Relaxed crystal structures

CsHo3Te5 (Pnma), relaxed in r2SCAN+rVV10:
{"group": "Pnma", "cell": {"a": 23.731, "b": 4.358, "c": 12.831}, "sites": [["Cs", "4c", 0.0859, 0.25, 0.1386], ["Ho", "4c", 0.1763, 0.25, 0.7973], ["Ho", "4c", 0.196, 0.25, 0.4497], ["Ho", "4c", 0.4444, 0.25, 0.1097], ["Te", "4c", 0.0481, 0.25, 0.7758], ["Te", "4c", 0.068, 0.25, 0.4415], ["Te", "4c", 0.3042, 0.25, 0.7902], ["Te", "4c", 0.3146, 0.25, 0.1232], ["Te", "4c", 0.3231, 0.25, 0.4582]]}

CsAg5Te3 (P42/mnm), relaxed in r2SCAN+rVV10:
{"group": "P4_2/mnm", "cell": {"a": 14.619, "c": 4.548}, "sites": [["Cs", "4f", 0.1115, 0.1115, 0], ["Te", "4f", 0.3998, 0.3998, 0], ["Te", "8i", 0.3854, 0.8235, 0], ["Ag", "4g", 0.1801, 0.8199, 0], ["Ag", "8i", 0.415, 0.2109, 0], ["Ag", "8i", 0.3974, 0.0142, 0]]}

Cs2Hg6Te7 (P42nm), relaxed in r2SCAN+rVV10:
{"group": "P4_2nm", "cell": {"a": 15.778, "c": 4.541}, "sites": [["Cs", "4c", 0.1435, 0.1435, 0.1], ["Hg", "8d", 0.36, 0.9082, 0.5643], ["Hg", "4c", 0.3937, 0.3937, 0.4971], ["Te", "8d", 0.3232, 0.0778, 0.5669], ["Te", "4c", 0.3188, 0.3188, 0.9724], ["Te", "2a", 0, 0, 0.6877]]}

Cs2Hg6Te7 (P42nm), no spin, relaxed in r2SCAN+rVV10:
{"group": "P4_2nm", "cell": {"a": 15.518, "c": 4.58}, "sites": [["Cs", "4c", 0.1703, 0.1703, 0], ["Hg", "8d", 0.3493, 0.9236, 0.0041], ["Hg", "4c", 0.3984, 0.3984, 0.0822], ["Te", "8d", 0.3041, 0.0196, 0.5051], ["Te", "4c", 0.3162, 0.3162, 0.518], ["Te", "2a", 0, 0, 0.2548]]}

Cs2Hg3Te4 (Ibam), relaxed in r2SCAN+rVV10:
{"group": "Ibam", "cell": {"a": 6.872, "b": 12.91, "c": 15.478}, "sites": [["Cs", "8j", 0.2209, 0.3814, 0], ["Hg", "4a", 0, 0, 0.25], ["Hg", "8g", 0, 0.3175, 0.25], ["Te", "16k", 0.2167, 0.1326, 0.1378]]}

CsAg3Te2 (C2/m), relaxed in r2SCAN+rVV10:
{"group": "C2/m", "cell": {"a": 17.506, "b": 4.586, "c": 9.447, "beta": 111.6}, "sites": [["Cs", "4i", 0.3633, 0, 0.4537], ["Te", "4i", 0.9763, 0, 0.2697], ["Te", "4i", 0.6976, 0, 0.1903], ["Ag", "4i", 0.8084, 0, 0.0418], ["Ag", "4i", 0.4402, 0, 0.0872], ["Ag", "4i", 0.0843, 0, 0.1199]]}

CsAg3Te2 (P-1), no spin, relaxed in r2SCAN+rVV10:
{"group": "P-1", "cell": {"a": 9.004, "b": 4.595, "c": 9.426, "alpha": 91.68, "beta": 110.54, "gamma": 103.38}, "sites": [["Cs", "2i", 0.7274, 0.376, 0.4536], ["Te", "2i", 0.9527, 0.9604, 0.2683], ["Te", "2i", 0.3957, 0.7153, 0.1912], ["Ag", "2i", 0.6161, 0.8044, 0.0411], ["Ag", "2i", 0.8792, 0.4156, 0.0867], ["Ag", "2i", 0.1684, 0.1195, 0.12]]}

CsTlTe2 (I4/mcm), relaxed in r2SCAN+rVV10:
{"group": "I4/mcm", "cell": {"a": 9.092, "c": 7.629}, "sites": [["Cs", "4a", 0, 0, 0.25], ["Tl", "4b", 0, 0.5, 0.25], ["Te", "8h", 0.1698, 0.6698, 0]]}

CsTl3Te4 (I422), relaxed in r2SCAN+rVV10:
{"group": "I422", "cell": {"a": 8.783, "c": 7.489}, "sites": [["Cs", "2a", 0, 0, 0], ["Tl", "2b", 0, 0, 0.5], ["Tl", "4c", 0, 0.5, 0], ["Te", "8j", 0.1782, 0.6782, 0.25]]}

CsTlTe2 (I-4m2), relaxed in r2SCAN+rVV10:
{"group": "I-4m2", "cell": {"a": 4.547, "c": 15.749}, "sites": [["Cs", "2a", 0, 0, 0], ["Tl", "2c", 0, 0.5, 0.25], ["Te", "4e", 0, 0, 0.362]]}

CsTl3Te4 (P4/mcc), no spin, relaxed in r2SCAN+rVV10:
{"group": "P4/mcc", "cell": {"a": 8.765, "c": 7.471}, "sites": [["Cs", "2a", 0, 0, 0.25], ["Tl", "2c", 0.5, 0.5, 0.25], ["Tl", "4f", 0, 0.5, 0.25], ["Te", "8m", 0.1908, 0.3329, 0]]}

CsAuTe (Pmma), relaxed in r2SCAN:
{"group": "Pmma", "cell": {"a": 6.236, "b": 5.4, "c": 7.306}, "sites": [["Au", "2a", 0, 0, 0], ["Te", "2e", 0.25, 0, 0.2875], ["Cs", "2f", 0.25, 0.5, 0.7139]]}

Cs2Hg3Te4 (P42/mcm), relaxed in r2SCAN:
{"group": "P4_2/mcm", "cell": {"a": 6.752, "c": 15.43}, "sites": [["Cs", "4j", 0.2453, 0.2453, 0.5], ["Hg", "2b", 0, 0, 0.25], ["Hg", "4e", 0, 0.5, 0.25], ["Te", "8o", 0.2484, 0.2484, 0.1419]]}

Cs2Hg3Te4 (P42/mcm), no spin, relaxed in r2SCAN+rVV10:
{"group": "P4_2/mcm", "cell": {"a": 6.65, "c": 15.218}, "sites": [["Cs", "4j", 0.2443, 0.2443, 0.5], ["Hg", "2b", 0, 0, 0.25], ["Hg", "4e", 0, 0.5, 0.25], ["Te", "8o", 0.2511, 0.2511, 0.1395]]}

Cs2Hg3Te4 (P42/mcm), relaxed in r2SCAN+rVV10:
{"group": "P4_2/mcm", "cell": {"a": 6.65, "c": 15.223}, "sites": [["Cs", "4j", 0.2444, 0.2444, 0.5], ["Hg", "2b", 0, 0, 0.25], ["Hg", "4e", 0, 0.5, 0.25], ["Te", "8o", 0.2511, 0.2511, 0.1395]]}

Cs2Hg3Te4 (Pbcn), relaxed in r2SCAN+rVV10:
{"group": "Pbcn", "cell": {"a": 12.33, "b": 7.387, "c": 14.859}, "sites": [["Cs", "8d", 0.3603, 0.1527, 0.9519], ["Hg", "4c", 0, 0.1136, 0.25], ["Hg", "8d", 0.1495, 0.6711, 0.2418], ["Te", "8d", 0.1575, 0.3353, 0.1622], ["Te", "8d", 0.0634, 0.8549, 0.3846]]}

Cs2Hg3Te4 (Ibam), relaxed in r2SCAN+rVV10:
{"group": "Ibam", "cell": {"a": 6.764, "b": 26.075, "c": 15.44}, "sites": [["Cs", "8j", 0.7563, 0.0598, 0], ["Cs", "8j", 0.2792, 0.1826, 0], ["Hg", "4a", 0, 0, 0.25], ["Hg", "4b", 0.5, 0, 0.25], ["Hg", "8g", 0, 0.1309, 0.25], ["Hg", "8g", 0, 0.2902, 0.25], ["Te", "16k", 0.2503, 0.064, 0.144], ["Te", "16k", 0.7808, 0.192, 0.1327]]}
